Zr2TaNb5O12 (P1)

This crystal was modelled from ZrNb3O6 (R-3; itself a constructed crystal) by replacing 16.7% of the Nb by Ta in an ordered pattern.

We optimised the atoms and lattice with plane-wave r2SCAN in our DFT code. We then ran the hybrid HSE06 (our DFT code) on the result. For comparison we relaxed it with PBEsol (our DFT code).

Computing times, on virtual CPUs of a shared AMD EPYC server
Method | k-points | One run
r2SCAN (our DFT code) | 3×3×3 | 1.8 min on 1 CPU
PBEsol (our DFT code) | 3×3×3 | 68 s on 1 CPU
r2SCAN+D3(BJ)-ATM (our DFT code) | 3×3×3 | 60 s on 1 CPU
HSE06 (our DFT code) | 2×2×2 | 64 s on 1 CPU
DSH (VASP) | 2×2×2 | not given
One run is the wall time to compute the 20-atom cell from scratch, at fixed geometry with those k-points, plus any analysis of its bands, orbitals and charges, which differs between methods. One run of DSH (VASP) leaves out the run for its permittivity.

The crystal is triclinic (P1). Its primitive cell in POSCAR format:
Zr2TaNb5O12
1.0
4.0979 2.3543 4.8584
-4.0905 2.3615 4.8487
0.0099 -4.7121 4.8517
O Zr Ta Nb
12 2 1 5
Direct
0.694 0.8544 0.4685
0.3056 0.1455 0.5314
0.4662 0.6934 0.8589
0.5318 0.3085 0.1444
0.8541 0.4683 0.694
0.1487 0.5336 0.3024
0.9108 0.2529 0.3272
0.0899 0.7476 0.6731
0.3281 0.9081 0.2504
0.6721 0.0901 0.7476
0.2527 0.3269 0.9109
0.7442 0.6725 0.0888
0.2231 0.2216 0.224
0.7779 0.7776 0.7749
0.445 0.6094 0.2132
0.5555 0.3901 0.7873
0.2132 0.444 0.6108
0.7868 0.5557 0.3903
0.6098 0.2133 0.4449
0.3904 0.7866 0.557

Property | Method and value
Band gap (eV) | r2SCAN gives 1.19, HSE06 gives 1.90, PBEsol gives 0.90
Formation energy (eV/atom) | r2SCAN gives −2.878, PBEsol gives −2.709
Volume per atom (Å³) | r2SCAN gives 14.05, PBEsol gives 13.81
Mean static permittivity | r2SCAN gives 13.9
Bulk modulus (GPa) | PBEsol gives 144

In r2SCAN the gap is indirect; the valence edge is mainly Nb d.

At 0 K, r2SCAN finds no imaginary vibration at the zone centre.